Relaxed structures from a DFT study of interstitial Ni at the C core of the basal 30° Shockley partial in SiC (P63mc)

They can include metastable forms and reference structures, such as a clean host or a free molecule. Learned potentials proposed many of the starting structures, and made any amorphous part.

The defect in the dipole's cell (C448NiSi448, charge +2, net moment 2 μB), relaxed in r2SCAN:
897
Lattice="19.1785 -20.1684 -0.681 18.2296 20.1684 0.7312 0 0 12.3107" pbc="T T T"
Si 20.82 -2.202 0.136
C 15.383 -0.331 0.078
C 17.266 -17.957 0.188
Si 20.83 -17.333 0.195
C 20.885 -15.443 0.249
C 20.898 -5.354 0.244
Si 19.107 -4.731 0.229
C 19.054 -2.835 0.158
C 24.433 -2.801 0.19
Si 15.488 -2.224 0.188
Si 26.207 -2.143 0.205
C 15.55 -15.434 0.282
Si 19.111 -14.809 0.258
C 19.14 -12.914 0.29
C 24.497 -12.923 0.317
Si 15.585 -12.286 0.323
Si 20.924 -12.29 0.291
C 15.591 -10.402 0.323
C 20.932 -10.398 0.303
Si 17.369 -9.772 0.301
Si 22.713 -9.764 0.324
C 17.361 -7.878 0.284
C 22.706 -7.862 0.319
Si 15.581 -7.261 0.298
Si 20.918 -7.246 0.285
C 15.56 -5.373 0.27
Si 13.779 -4.757 0.308
Si 24.473 -4.7 0.281
C 13.732 -2.858 0.269
C 10.266 -0.441 0.312
Si 11.958 0.219 0.266
C 13.804 -12.902 0.362
C 10.257 -10.388 0.426
C 26.287 -10.402 0.386
Si 12.036 -9.771 0.374
C 12.032 -7.887 0.354
Si 10.253 -7.278 0.413
Si 26.284 -7.215 0.393
C 10.249 -5.399 0.419
C 26.28 -5.301 0.36
Si 10.232 -2.297 0.391
Si 28.07 -9.768 0.452
C 28.066 -7.856 0.476
Si 8.475 -4.781 0.5
Si 29.894 -4.701 0.539
C 8.48 -2.9 0.55
C 31.671 -5.35 0.593
C 29.936 -2.8 0.595
Si 4.996 -2.224 0.65
C 3.217 -2.844 0.664
Si 31.751 -2.193 0.683
C 5.08 -0.329 0.745
Si 8.632 0.278 0.724
C 31.875 -0.297 0.827
Si 3.323 0.31 0.773
Si 35.416 0.321 0.831
Si 30.144 0.348 0.899
C 3.422 2.201 0.876
C 8.808 2.153 1.031
C 30.2 2.244 1.02
Si 7.02 2.808 0.96
Si 33.739 2.848 0.956
C 7.078 4.697 1.003
Si 5.292 5.346 0.97
Si 7.107 7.864 1.045
Si 28.482 2.977 1.141
Si 10.702 5.311 1.139
Si 32.018 5.378 1.066
C 10.691 7.216 1.129
C 28.489 4.829 1.163
Si 26.709 5.426 1.242
C 26.708 7.3 1.232
Si 12.475 7.858 1.207
Si 28.487 7.908 1.172
C 12.465 9.755 1.216
Si 24.926 10.402 1.227
C 24.928 12.284 1.221
Si 12.472 12.922 1.246
C 25.001 2.253 1.322
C 12.498 4.678 1.259
C 23.184 4.754 1.325
Si 16.082 5.353 1.329
Si 21.405 5.376 1.345
C 16.054 7.246 1.284
C 21.385 7.266 1.31
Si 17.83 7.878 1.305
Si 23.154 7.9 1.285
C 17.818 9.766 1.292
C 23.149 9.778 1.266
Si 14.249 10.391 1.261
Si 19.596 10.4 1.292
C 14.252 12.291 1.28
C 19.601 12.293 1.299
Si 17.826 12.915 1.307
Si 23.156 12.909 1.268
C 17.849 14.805 1.337
C 23.172 14.793 1.299
Si 16.078 15.438 1.335
Si 21.407 15.43 1.335
C 14.348 2.185 1.428
C 19.711 2.215 1.432
Si 12.532 2.787 1.38
Si 17.924 2.838 1.429
Si 23.224 2.869 1.377
C 17.868 4.726 1.359
C 16.127 17.334 1.394
Si 17.918 17.963 1.413
C 23.349 -0.298 1.536
Si 19.814 0.321 1.537
Si 25.074 0.356 1.45
C 17.995 19.859 1.491
C 18.063 -0.323 1.573
Si 14.522 0.296 1.633
C 19.926 -17.96 1.719
Si 18.163 -17.328 1.736
C 16.396 -2.847 1.727
C 21.733 -2.824 1.697
Si 18.155 -2.213 1.685
Si 23.502 -2.185 1.694
C 18.213 -15.439 1.792
Si 16.446 -14.804 1.821
Si 21.786 -14.812 1.799
C 21.816 -12.915 1.829
Si 18.251 -12.289 1.833
C 18.26 -10.402 1.839
Si 20.038 -9.769 1.839
C 14.696 -7.882 1.846
C 20.031 -7.872 1.825
Si 18.249 -7.255 1.816
C 18.227 -5.365 1.78
C 23.583 -5.336 1.821
Si 16.444 -4.743 1.791
Si 21.783 -4.721 1.777
C 27.206 -2.721 1.82
Si 12.854 -2.269 1.831
C 12.781 -0.383 1.791
C 16.469 -12.912 1.852
Si 12.924 -12.273 1.912
Si 23.602 -12.292 1.853
C 12.927 -10.396 1.904
C 23.609 -10.396 1.871
Si 14.703 -9.772 1.866
Si 25.392 -9.761 1.916
C 25.388 -7.849 1.921
Si 12.916 -7.27 1.882
Si 23.597 -7.233 1.862
C 12.9 -5.383 1.867
Si 11.119 -4.769 1.949
Si 27.191 -4.659 1.904
Si 9.364 -9.772 1.972
C 9.362 -7.895 1.958
Si 7.587 -7.275 2.021
Si 28.965 -7.226 2.032
C 7.594 -5.399 2.045
C 28.975 -5.318 2.048
C 11.088 -2.852 1.967
Si 5.832 -4.752 2.106
Si 7.644 -2.255 2.129
Si 29.05 -2.164 2.136
Si 32.58 -4.724 2.155
C 5.865 -2.858 2.167
C 32.628 -2.825 2.22
Si 2.342 -2.21 2.214
C 7.756 -0.357 2.247
Si 34.429 -2.202 2.261
C 2.416 -0.314 2.29
Si 0.661 0.318 2.312
Si 5.985 0.293 2.3
C 29.273 -0.293 2.442
C 34.517 -0.306 2.359
Si 32.764 0.331 2.391
Si 27.638 0.552 2.355
Si 4.328 2.825 2.438
C 6.104 2.182 2.459
C 32.844 2.22 2.49
C 4.387 4.717 2.491
Si 9.773 2.74 2.645
Si 31.097 2.867 2.558
C 9.792 4.652 2.636
C 31.124 4.752 2.611
Si 7.995 5.316 2.567
C 8.007 7.224 2.588
C 27.621 2.37 2.707
Si 29.372 5.423 2.692
C 29.375 7.297 2.703
Si 9.791 7.853 2.658
C 9.787 9.756 2.681
Si 11.569 10.393 2.745
Si 25.853 2.925 2.828
C 25.828 4.793 2.801
Si 13.402 5.332 2.802
Si 24.054 5.401 2.847
C 13.376 7.23 2.76
C 24.044 7.283 2.822
Si 15.157 7.868 2.811
Si 20.494 7.887 2.847
Si 25.817 7.907 2.778
C 15.144 9.759 2.806
C 20.486 9.771 2.829
C 25.815 9.78 2.758
Si 16.926 10.395 2.828
Si 22.261 10.404 2.809
C 11.569 12.301 2.77
C 16.93 12.291 2.841
C 22.266 12.291 2.81
Si 15.152 12.915 2.829
Si 20.493 12.915 2.838
C 11.606 2.125 2.899
C 22.363 2.23 2.936
C 15.196 4.714 2.868
C 20.531 4.736 2.895
Si 18.749 5.363 2.891
C 18.722 7.256 2.85
C 15.175 14.808 2.859
C 20.513 14.802 2.868
Si 18.746 15.435 2.885
C 18.79 17.33 2.942
C 26.064 -0.246 3.011
C 17.048 2.206 2.978
Si 15.252 2.828 2.955
Si 20.582 2.85 2.956
C 15.448 -0.34 3.15
C 20.713 -0.312 3.099
Si 17.181 0.311 3.1
Si 22.457 0.337 3.055
C 19.057 -2.835 3.238
Si 20.821 -2.201 3.215
C 17.266 -17.957 3.266
Si 20.827 -17.331 3.273
C 20.883 -15.441 3.327
Si 19.11 -14.808 3.336
C 15.571 -5.382 3.346
C 20.899 -5.354 3.323
Si 19.108 -4.732 3.308
C 13.766 -2.885 3.343
C 24.451 -2.788 3.266
Si 15.513 -2.231 3.263
Si 26.236 -2.125 3.285
Si 11.803 0.245 3.317
C 15.551 -15.433 3.36
C 13.805 -12.903 3.44
C 19.139 -12.913 3.368
C 24.498 -12.923 3.393
Si 15.585 -12.288 3.399
Si 20.923 -12.289 3.369
C 15.593 -10.404 3.398
C 20.931 -10.398 3.381
Si 12.036 -9.776 3.45
Si 17.371 -9.774 3.379
Si 22.713 -9.764 3.403
C 12.033 -7.895 3.431
C 17.365 -7.882 3.361
C 22.706 -7.863 3.397
Si 15.587 -7.267 3.376
Si 20.919 -7.246 3.363
C 26.283 -5.3 3.436
Si 13.794 -4.774 3.387
Si 24.479 -4.694 3.357
C 10.256 -10.389 3.503
C 26.287 -10.404 3.464
Si 28.07 -9.768 3.529
Si 10.251 -7.291 3.484
Si 26.285 -7.215 3.469
C 10.246 -5.421 3.491
C 28.067 -7.856 3.553
Si 8.474 -4.792 3.583
Si 29.894 -4.705 3.62
C 8.474 -2.916 3.645
Si 10.232 -2.324 3.597
C 31.671 -5.351 3.671
C 3.21 -2.846 3.737
C 29.935 -2.805 3.684
Si 4.986 -2.223 3.722
Si 31.75 -2.191 3.766
C 5.056 -0.327 3.804
Si 3.308 0.312 3.84
C 31.864 -0.295 3.923
Si 8.582 0.262 3.859
Si 35.418 0.322 3.91
Si 30.121 0.357 3.979
C 3.416 2.203 3.954
Si 7.025 2.805 4.034
Si 33.74 2.848 4.033
Si 5.294 5.345 4.046
C 8.807 2.138 4.101
C 30.21 2.241 4.104
C 7.079 4.696 4.081
Si 32.02 5.378 4.143
Si 7.108 7.862 4.122
C 10.218 -0.509 4.156
Si 28.489 2.937 4.219
C 28.486 4.803 4.246
Si 10.702 5.302 4.204
C 10.692 7.213 4.204
C 12.506 4.687 4.329
Si 26.712 5.419 4.32
C 26.709 7.295 4.31
Si 12.474 7.856 4.283
Si 28.486 7.908 4.25
C 12.465 9.754 4.293
C 23.149 9.777 4.343
Si 14.249 10.391 4.339
Si 24.925 10.401 4.304
C 24.927 12.282 4.298
Si 12.472 12.921 4.324
Si 23.155 12.908 4.344
C 25.004 2.265 4.398
Si 12.547 2.797 4.425
C 17.869 4.726 4.437
C 23.184 4.755 4.402
Si 16.083 5.353 4.406
Si 21.405 5.376 4.422
C 16.054 7.247 4.361
C 21.385 7.266 4.388
Si 17.83 7.878 4.382
Si 23.153 7.899 4.362
C 17.818 9.766 4.37
Si 19.596 10.4 4.37
C 14.252 12.291 4.358
C 19.601 12.292 4.376
Si 17.826 12.915 4.385
C 17.849 14.804 4.415
C 23.169 14.791 4.373
Si 16.079 15.437 4.413
Si 21.404 15.43 4.411
Si 25.12 0.382 4.509
C 14.366 2.189 4.494
C 19.713 2.216 4.51
Si 17.926 2.839 4.507
Si 23.224 2.871 4.453
C 16.127 17.333 4.473
Si 17.917 17.963 4.491
C 23.382 -0.289 4.607
Si 19.817 0.321 4.621
C 17.995 19.858 4.57
C 12.867 -0.376 4.744
C 18.071 -0.322 4.659
Si 14.558 0.294 4.662
C 19.926 -17.96 4.798
Si 18.163 -17.328 4.815
C 16.403 -2.85 4.81
C 21.74 -2.819 4.774
Si 18.16 -2.212 4.766
Si 23.511 -2.179 4.768
C 18.212 -15.439 4.87
Si 16.445 -14.804 4.9
Si 21.785 -14.81 4.877
C 16.469 -12.912 4.931
C 21.815 -12.914 4.907
Si 18.251 -12.29 4.912
Si 23.603 -12.294 4.931
C 18.26 -10.402 4.917
C 23.609 -10.397 4.949
Si 14.708 -9.78 4.943
Si 20.039 -9.769 4.917
C 14.708 -7.897 4.923
C 20.032 -7.873 4.904
Si 18.25 -7.256 4.895
Si 23.598 -7.233 4.939
C 12.931 -5.428 4.942
C 18.23 -5.367 4.859
C 23.585 -5.335 4.896
Si 16.447 -4.745 4.87
Si 21.786 -4.719 4.854
C 27.198 -2.732 4.902
Si 12.884 -2.275 4.878
Si 12.924 -12.274 4.99
C 12.928 -10.398 4.982
Si 25.392 -9.762 4.993
C 9.362 -7.895 5.037
C 25.388 -7.849 4.998
Si 12.931 -7.295 4.959
Si 11.157 -4.846 5.013
Si 27.188 -4.666 4.982
C 11.174 -3.015 5.013
Si 9.364 -9.773 5.051
Si 7.586 -7.279 5.099
Si 28.965 -7.229 5.11
C 7.587 -5.406 5.122
C 28.973 -5.322 5.126
Si 5.824 -4.758 5.182
Si 32.582 -4.726 5.233
C 5.838 -2.87 5.242
Si 7.597 -2.254 5.198
Si 29.024 -2.166 5.209
C 32.632 -2.828 5.298
Si 2.341 -2.21 5.291
Si 34.431 -2.203 5.339
C 7.605 -0.36 5.301
C 2.414 -0.314 5.368
C 34.522 -0.307 5.437
Si 0.659 0.318 5.391
Si 5.914 0.3 5.372
C 29.169 -0.268 5.486
Si 32.774 0.332 5.463
C 6.094 2.186 5.534
Si 4.324 2.832 5.514
C 32.848 2.221 5.569
Si 31.104 2.87 5.633
C 4.385 4.72 5.568
Si 8.001 5.31 5.64
Si 9.799 2.738 5.693
C 9.798 4.65 5.708
C 31.126 4.753 5.689
C 8.008 7.221 5.665
Si 9.792 7.851 5.733
C 27.596 2.361 5.784
Si 29.373 5.423 5.764
C 13.376 7.232 5.838
C 29.376 7.296 5.779
C 9.787 9.755 5.758
C 25.815 9.779 5.835
Si 11.569 10.392 5.823
C 11.569 12.3 5.848
C 10.248 -0.521 5.91
Si 25.832 2.934 5.91
C 15.196 4.715 5.946
C 25.825 4.796 5.881
Si 13.402 5.334 5.875
Si 24.05 5.404 5.925
C 18.722 7.256 5.928
C 24.043 7.284 5.9
Si 15.156 7.869 5.888
Si 20.494 7.887 5.924
Si 25.817 7.906 5.855
C 15.144 9.76 5.884
C 20.485 9.771 5.907
Si 16.926 10.395 5.906
Si 22.261 10.403 5.887
C 16.93 12.291 5.919
C 22.266 12.291 5.887
Si 15.152 12.914 5.906
Si 20.493 12.914 5.915
C 15.176 14.807 5.937
C 20.513 14.801 5.946
Si 27.616 0.552 6
C 11.646 2.151 5.952
C 22.364 2.231 6.013
Si 15.252 2.828 6.025
Si 20.581 2.85 6.034
C 20.531 4.737 5.973
Si 18.749 5.364 5.969
Si 18.745 15.435 5.963
C 18.788 17.33 6.02
C 25.992 -0.277 6.099
Si 22.465 0.338 6.127
C 17.047 2.206 6.056
C 15.434 -0.336 6.226
C 20.719 -0.311 6.176
Si 11.884 0.26 6.169
Si 17.173 0.311 6.181
C 17.266 -17.957 6.345
C 19.06 -2.834 6.318
C 24.44 -2.797 6.347
Si 15.511 -2.227 6.342
Si 20.824 -2.201 6.294
Si 20.828 -17.331 6.352
C 15.551 -15.434 6.439
C 20.884 -15.441 6.405
Si 19.11 -14.808 6.415
C 19.139 -12.913 6.446
Si 20.924 -12.29 6.447
C 17.365 -7.882 6.44
Si 20.919 -7.246 6.441
C 15.571 -5.381 6.425
C 20.9 -5.354 6.4
Si 19.109 -4.731 6.386
Si 24.475 -4.7 6.436
C 13.765 -2.88 6.416
Si 26.22 -2.156 6.37
C 13.805 -12.903 6.519
C 24.501 -12.929 6.471
Si 15.585 -12.288 6.479
C 15.593 -10.405 6.48
C 20.932 -10.399 6.459
C 26.288 -10.405 6.541
Si 12.037 -9.777 6.53
Si 17.37 -9.774 6.457
Si 22.713 -9.765 6.481
C 12.033 -7.896 6.51
C 22.707 -7.862 6.475
Si 15.587 -7.267 6.453
Si 26.284 -7.217 6.548
C 26.281 -5.302 6.515
Si 13.793 -4.772 6.459
Si 10.255 -2.333 6.483
C 10.256 -10.39 6.582
Si 28.07 -9.77 6.607
C 28.066 -7.857 6.631
Si 10.251 -7.293 6.568
C 10.248 -5.425 6.567
Si 8.478 -4.791 6.647
C 31.67 -5.35 6.748
Si 29.893 -4.705 6.694
C 8.487 -2.911 6.686
Si 8.654 0.235 6.749
C 3.207 -2.848 6.817
C 29.934 -2.801 6.751
Si 4.979 -2.226 6.8
Si 31.751 -2.196 6.838
C 5.035 -0.331 6.891
Si 3.299 0.312 6.926
C 31.868 -0.298 6.983
Si 35.416 0.321 6.99
Si 30.146 0.359 7.047
C 3.417 2.202 7.032
Si 7.044 2.784 7.099
Si 33.74 2.848 7.113
Si 5.3 5.337 7.121
C 8.847 2.106 7.152
C 30.206 2.246 7.176
C 7.09 4.681 7.155
Si 32.019 5.378 7.223
Si 7.11 7.859 7.198
Si 28.493 2.97 7.3
C 28.486 4.819 7.32
Si 10.702 5.301 7.276
C 10.691 7.212 7.281
Si 28.487 7.907 7.328
C 12.505 4.693 7.407
Si 26.708 5.425 7.399
C 16.053 7.247 7.439
C 26.708 7.297 7.388
Si 12.474 7.856 7.361
Si 23.153 7.899 7.441
C 12.464 9.754 7.371
C 17.818 9.766 7.448
C 23.149 9.777 7.421
Si 14.249 10.391 7.416
Si 19.596 10.4 7.448
Si 24.925 10.4 7.382
C 14.252 12.291 7.436
C 24.927 12.281 7.377
Si 12.472 12.921 7.401
Si 23.155 12.906 7.423
C 24.996 2.259 7.48
Si 12.551 2.807 7.482
Si 23.217 2.872 7.534
C 17.868 4.726 7.516
C 23.183 4.755 7.481
Si 16.082 5.353 7.483
Si 21.403 5.377 7.501
C 21.384 7.266 7.466
Si 17.829 7.878 7.46
C 19.601 12.292 7.454
Si 17.826 12.915 7.463
C 17.849 14.804 7.493
C 23.168 14.788 7.452
Si 16.078 15.437 7.491
Si 21.403 15.428 7.49
Si 25.073 0.37 7.615
C 14.358 2.191 7.569
C 19.71 2.216 7.588
Si 17.923 2.839 7.584
C 16.126 17.333 7.552
Si 17.917 17.963 7.571
C 12.767 -0.377 7.75
C 18.062 -0.321 7.738
C 23.356 -0.297 7.695
Si 14.511 0.299 7.72
Si 19.812 0.321 7.698
C 17.994 19.858 7.651
Si 18.155 -2.211 7.845
C 19.927 -17.96 7.876
Si 18.164 -17.328 7.893
C 18.213 -15.439 7.948
C 18.227 -5.365 7.937
Si 16.444 -4.742 7.948
Si 21.784 -4.72 7.933
C 16.396 -2.845 7.891
C 21.736 -2.822 7.855
Si 12.852 -2.265 7.933
Si 23.505 -2.185 7.852
Si 16.446 -14.803 7.978
Si 21.789 -14.815 7.953
C 16.47 -12.912 8.009
C 21.818 -12.917 7.984
Si 18.251 -12.289 7.99
Si 23.605 -12.297 8.007
C 18.26 -10.402 7.996
C 23.61 -10.399 8.026
Si 14.704 -9.773 8.021
Si 20.038 -9.769 7.995
C 14.698 -7.884 8.001
C 20.031 -7.872 7.981
Si 12.918 -7.274 8.036
Si 18.249 -7.254 7.972
Si 23.597 -7.233 8.018
C 12.905 -5.389 8.017
C 23.583 -5.335 7.977
C 27.201 -2.731 7.98
Si 12.924 -12.273 8.068
C 12.927 -10.397 8.061
Si 9.364 -9.772 8.13
Si 25.392 -9.762 8.07
C 9.362 -7.896 8.117
C 25.388 -7.85 8.076
Si 11.126 -4.782 8.08
Si 27.189 -4.667 8.062
C 11.098 -2.88 8.064
Si 7.587 -7.277 8.175
Si 28.965 -7.228 8.188
C 7.593 -5.401 8.196
C 28.974 -5.319 8.203
Si 5.828 -4.758 8.256
Si 32.58 -4.724 8.311
C 5.856 -2.867 8.312
Si 7.632 -2.273 8.253
Si 29.037 -2.176 8.286
C 7.713 -0.382 8.295
C 32.626 -2.825 8.376
Si 2.342 -2.211 8.371
Si 34.428 -2.202 8.417
Si 5.965 0.283 8.413
C 2.414 -0.315 8.453
C 34.512 -0.306 8.516
Si 0.661 0.318 8.473
Si 32.759 0.332 8.548
C 29.228 -0.287 8.565
Si 27.611 0.55 8.647
C 6.12 2.17 8.607
C 32.843 2.22 8.647
Si 4.335 2.822 8.589
C 4.392 4.712 8.645
Si 31.099 2.869 8.718
Si 8.001 5.306 8.715
C 8.008 7.217 8.743
Si 9.796 2.733 8.75
C 9.796 4.643 8.783
C 31.124 4.752 8.767
Si 29.371 5.421 8.849
Si 9.791 7.851 8.809
C 9.786 9.754 8.835
C 27.608 2.36 8.857
C 13.376 7.233 8.916
C 29.375 7.295 8.858
Si 25.816 7.907 8.934
C 25.815 9.779 8.914
Si 11.569 10.392 8.9
C 11.568 12.3 8.926
C 11.639 2.15 9.023
Si 25.836 2.93 8.991
C 15.193 4.714 9.024
C 25.826 4.794 8.958
Si 13.401 5.337 8.952
Si 18.747 5.364 9.047
Si 24.051 5.403 9.004
C 18.721 7.256 9.006
C 24.043 7.284 8.978
Si 15.156 7.869 8.966
Si 20.494 7.887 9.002
C 15.144 9.76 8.962
C 20.485 9.771 8.985
Si 16.926 10.395 8.984
Si 22.261 10.403 8.965
C 16.93 12.291 8.997
C 22.266 12.291 8.966
Si 15.151 12.915 8.984
Si 20.493 12.914 8.994
C 15.175 14.808 9.015
C 20.513 14.801 9.025
Si 18.745 15.435 9.042
C 17.04 2.206 9.134
C 22.358 2.231 9.092
Si 15.248 2.828 9.101
Si 20.577 2.85 9.113
C 20.528 4.737 9.052
C 18.789 17.329 9.099
C 26.049 -0.254 9.176
Si 11.857 0.25 9.196
Si 22.448 0.337 9.212
C 15.389 -0.33 9.295
C 20.705 -0.312 9.254
Si 17.15 0.312 9.253
C 17.266 -17.957 9.422
Si 20.832 -17.334 9.427
C 19.054 -2.834 9.397
C 24.448 -2.79 9.424
Si 15.491 -2.222 9.416
Si 20.818 -2.201 9.373
C 15.551 -15.433 9.515
C 20.886 -15.444 9.482
Si 19.112 -14.809 9.492
C 19.14 -12.914 9.523
C 24.502 -12.93 9.549
Si 20.924 -12.29 9.525
C 20.932 -10.399 9.536
Si 17.369 -9.772 9.534
C 17.361 -7.878 9.516
Si 15.582 -7.261 9.53
Si 20.918 -7.246 9.519
C 15.561 -5.373 9.501
C 20.897 -5.354 9.478
Si 13.78 -4.757 9.538
Si 19.106 -4.731 9.465
Si 24.478 -4.696 9.514
C 13.734 -2.857 9.489
Si 26.233 -2.139 9.451
C 13.805 -12.902 9.596
Si 15.585 -12.286 9.556
C 15.592 -10.402 9.556
C 26.287 -10.404 9.618
Si 12.036 -9.772 9.606
Si 22.713 -9.765 9.558
C 12.032 -7.888 9.587
C 22.706 -7.863 9.552
Si 10.253 -7.28 9.64
Si 26.284 -7.217 9.625
C 10.249 -5.403 9.641
C 26.282 -5.303 9.592
C 10.215 -0.49 9.606
C 10.256 -10.387 9.66
Si 28.07 -9.769 9.684
C 28.067 -7.857 9.709
Si 8.472 -4.787 9.731
Si 10.232 -2.329 9.658
C 31.669 -5.349 9.826
Si 29.891 -4.702 9.776
C 8.471 -2.909 9.78
C 29.927 -2.796 9.837
C 3.216 -2.845 9.893
Si 4.995 -2.228 9.875
Si 31.743 -2.19 9.92
Si 8.543 0.2 9.871
C 5.084 -0.331 9.957
Si 3.324 0.309 9.997
C 31.842 -0.293 10.071
Si 35.417 0.322 10.066
C 3.426 2.199 10.107
Si 30.097 0.366 10.154
C 8.857 2.102 10.24
Si 7.029 2.781 10.192
Si 33.74 2.849 10.19
C 7.093 4.677 10.235
Si 5.298 5.335 10.2
C 30.199 2.246 10.257
Si 32.019 5.378 10.3
Si 7.109 7.862 10.274
Si 28.476 2.937 10.391
C 28.482 4.803 10.398
Si 10.701 5.306 10.351
C 10.69 7.213 10.357
Si 12.474 7.856 10.439
Si 28.486 7.91 10.405
C 12.464 9.754 10.449
C 12.502 4.694 10.485
Si 26.709 5.422 10.478
C 16.052 7.246 10.517
C 21.384 7.267 10.543
C 26.709 7.297 10.466
Si 17.829 7.878 10.538
Si 23.153 7.9 10.518
C 17.817 9.766 10.525
C 23.149 9.778 10.499
Si 14.249 10.391 10.494
Si 19.596 10.4 10.526
Si 24.925 10.403 10.46
C 14.251 12.292 10.513
C 19.601 12.292 10.532
C 24.928 12.284 10.454
Si 12.471 12.922 10.479
Si 17.826 12.915 10.54
Si 23.156 12.908 10.501
C 23.171 14.791 10.529
C 24.995 2.262 10.553
Si 12.559 2.815 10.572
Si 23.219 2.871 10.609
C 17.866 4.725 10.594
C 23.182 4.756 10.558
Si 16.079 5.351 10.562
Si 21.404 5.377 10.578
C 17.849 14.804 10.571
Si 16.079 15.437 10.569
Si 21.406 15.429 10.567
C 16.128 17.333 10.628
Si 17.918 17.963 10.648
Si 25.098 0.374 10.68
C 14.356 2.196 10.651
C 19.706 2.215 10.667
Si 17.919 2.838 10.663
C 17.996 19.858 10.728
C 18.045 -0.321 10.812
C 23.361 -0.291 10.753
Si 14.497 0.31 10.818
Si 19.801 0.32 10.774
C 21.736 -2.822 10.929
Si 18.146 -2.212 10.921
Si 23.504 -2.178 10.925
C 12.744 -0.35 10.912
C 19.93 -17.961 10.952
Si 18.165 -17.329 10.97
C 18.214 -15.44 11.025
Si 21.787 -14.813 11.031
Si 18.246 -7.253 11.05
C 18.222 -5.363 11.014
Si 16.437 -4.739 11.025
Si 21.784 -4.719 11.009
C 16.383 -2.841 10.965
Si 12.84 -2.257 11.033
Ni 10.544 0.765 11.008
Si 16.446 -14.804 11.055
C 16.469 -12.911 11.086
C 21.817 -12.916 11.062
Si 12.924 -12.271 11.145
Si 18.251 -12.289 11.067
Si 23.604 -12.295 11.085
C 12.927 -10.394 11.138
C 18.259 -10.401 11.072
C 23.61 -10.398 11.103
Si 14.705 -9.773 11.099
Si 20.038 -9.768 11.072
Si 25.392 -9.761 11.148
C 14.7 -7.886 11.079
C 20.029 -7.872 11.058
Si 12.923 -7.276 11.114
Si 23.597 -7.233 11.094
C 12.912 -5.398 11.097
C 23.583 -5.336 11.052
Si 27.188 -4.665 11.14
C 27.195 -2.734 11.058
Si 9.365 -9.766 11.207
C 9.365 -7.885 11.193
C 25.388 -7.849 11.154
Si 11.136 -4.803 11.17
C 11.119 -2.937 11.169
Si 7.587 -7.274 11.255
Si 28.965 -7.227 11.266
C 7.592 -5.399 11.278
C 28.972 -5.321 11.282
Si 5.828 -4.756 11.337
Si 32.581 -4.724 11.387
C 5.851 -2.867 11.397
Si 7.617 -2.258 11.353
Si 2.349 -2.211 11.448
Si 29.019 -2.152 11.372
C 7.692 -0.362 11.449
C 32.63 -2.826 11.45
Si 34.429 -2.202 11.492
C 2.431 -0.315 11.526
Si 0.669 0.317 11.547
Si 5.96 0.288 11.526
C 34.517 -0.306 11.588
Si 32.767 0.333 11.617
C 29.153 -0.26 11.654
C 6.108 2.178 11.692
C 32.844 2.221 11.722
Si 4.329 2.826 11.669
C 4.389 4.715 11.723
Si 31.098 2.869 11.793
C 31.124 4.754 11.843
Si 7.987 5.324 11.799
C 8.005 7.227 11.82
C 27.588 2.373 11.933
Si 9.757 2.818 11.919
C 9.791 4.683 11.868
Si 29.372 5.425 11.919
C 29.376 7.298 11.932
Si 9.791 7.852 11.888
C 9.787 9.755 11.913
C 25.821 4.8 12.036
Si 13.397 5.33 12.038
C 13.374 7.229 11.996
Si 15.156 7.868 12.044
Si 25.817 7.909 12.01
C 15.143 9.759 12.039
C 25.816 9.783 11.991
Si 11.569 10.393 11.978
Si 22.261 10.404 12.043
C 11.568 12.3 12.004
C 22.267 12.292 12.043
C 11.634 2.166 12.122
Si 25.835 2.935 12.062
C 15.191 4.713 12.105
C 20.53 4.736 12.128
Si 18.748 5.363 12.124
Si 24.05 5.405 12.081
C 18.722 7.256 12.083
C 24.042 7.287 12.055
Si 20.494 7.887 12.08
C 20.486 9.771 12.063
Si 16.925 10.395 12.062
C 16.93 12.291 12.074
Si 15.152 12.915 12.062
Si 20.494 12.915 12.071
C 15.176 14.807 12.092
C 20.515 14.802 12.102
Si 18.747 15.436 12.119
C 25.949 -0.285 12.217
C 17.037 2.205 12.215
C 22.362 2.23 12.169
Si 15.242 2.827 12.191
Si 20.58 2.85 12.189
C 18.794 17.331 12.176
C 20.711 -0.313 12.326
Si 17.147 0.311 12.336
Si 22.457 0.336 12.28
Si 27.588 0.556 12.293
